Relaxed structures: NiAl(110) on Ti2N(110) (anti-rutile structure)

The metal film is strained to fit the substrate, and the learned potential PET-MAD placed it. DFT then relaxed the substrate's upper half and the film's two nearest planes, with the rest of the film rigid.

The substrate's slab alone (18 N and 36 Ti atoms), relaxed in r2SCAN+rVV10:
54
Lattice="-6.9649 3.0186 0 0 -9.0557 0 0 0 28.8191" pbc="T T F"
Ti -3.482 -6.04 5.5
Ti -3.482 -3.021 5.5
Ti -3.482 -0.003 5.5
N -0.001 -6.039 6.722
N -0.001 -3.021 6.722
N -0.001 -0.002 6.722
Ti -1.378 -7.548 6.791
Ti -5.59 -4.53 6.793
N -3.484 -4.53 6.791
Ti -1.378 -4.529 6.791
Ti -5.59 -1.511 6.793
N -3.484 -1.511 6.791
Ti -1.378 -1.511 6.791
Ti -5.59 1.507 6.793
N -3.484 1.507 6.791
Ti -3.483 -6.038 8.202
Ti -3.483 -3.02 8.202
Ti -3.483 -0.001 8.202
Ti -0.001 -6.037 8.864
Ti -0.001 -3.019 8.864
Ti -0.001 0 8.864
Ti -2.067 -7.546 10.272
N 0 -7.546 10.272
N -3.482 -6.037 10.272
Ti -4.898 -4.528 10.272
Ti -2.067 -4.528 10.272
N 0 -4.528 10.272
N -3.482 -3.019 10.272
Ti -4.898 -1.509 10.272
Ti -2.067 -1.509 10.272
N 0 -1.509 10.272
N -3.482 0 10.272
Ti -4.898 1.509 10.272
Ti 0 -6.037 11.679
Ti 0 -3.019 11.679
Ti 0 0 11.679
Ti -3.483 -6.038 12.34
Ti -3.483 -3.02 12.34
Ti -3.483 -0.001 12.34
N -3.482 -4.53 13.75
N -3.482 -1.511 13.75
N -3.482 1.507 13.75
Ti -1.377 -7.548 13.752
N 0 -6.039 13.821
Ti -5.588 -4.53 13.752
Ti -1.377 -4.529 13.752
N 0 -3.02 13.821
Ti -5.588 -1.511 13.752
Ti -1.377 -1.511 13.752
N 0 -0.002 13.821
Ti -5.588 1.507 13.752
Ti -3.483 -6.04 15.042
Ti -3.483 -3.021 15.042
Ti -3.483 -0.002 15.042

The strained film alone (24 Al and 24 Ni atoms), relaxed in r2SCAN+rVV10:
48
Lattice="-6.9649 3.0186 0 0 -9.0557 0 0 0 28.8191" pbc="T T F"
Al -0.951 -6.556 17.003
Al -4.434 -5.047 17.003
Al -3.273 -2.532 17.003
Al -6.755 -1.022 17.003
Al -2.112 -0.016 17.003
Al -5.595 1.493 17.003
Ni -3.273 -7.06 17.321
Ni -6.755 -5.551 17.321
Ni -2.112 -4.545 17.321
Ni -5.595 -3.035 17.321
Ni -0.952 -2.029 17.321
Ni -4.434 -0.52 17.321
Ni -1.533 -7.815 19.268
Ni -5.016 -6.306 19.268
Al -2.694 -5.803 19.254
Ni -0.372 -5.299 19.268
Al -6.176 -4.293 19.254
Ni -3.855 -3.79 19.268
Al -1.533 -3.287 19.254
Al -5.015 -1.778 19.254
Ni -2.694 -1.275 19.268
Al -0.372 -0.772 19.254
Ni -6.176 0.234 19.268
Al -3.855 0.738 19.254
Ni -3.276 -7.061 21.32
Al -0.954 -6.558 21.32
Ni -6.758 -5.551 21.32
Al -4.436 -5.048 21.32
Ni -2.115 -4.545 21.32
Ni -5.597 -3.036 21.32
Al -3.275 -2.533 21.32
Ni -0.954 -2.03 21.32
Al -6.758 -1.024 21.32
Ni -4.436 -0.52 21.32
Al -2.115 -0.017 21.32
Al -5.597 1.492 21.32
Ni -1.534 -7.815 23.341
Ni -5.017 -6.306 23.341
Al -2.695 -5.803 23.341
Ni -0.374 -5.3 23.341
Al -6.178 -4.294 23.341
Ni -3.856 -3.791 23.341
Al -1.534 -3.287 23.341
Al -5.017 -1.778 23.341
Ni -2.695 -1.275 23.341
Al -0.374 -0.772 23.341
Ni -6.178 0.234 23.341
Al -3.856 0.737 23.341
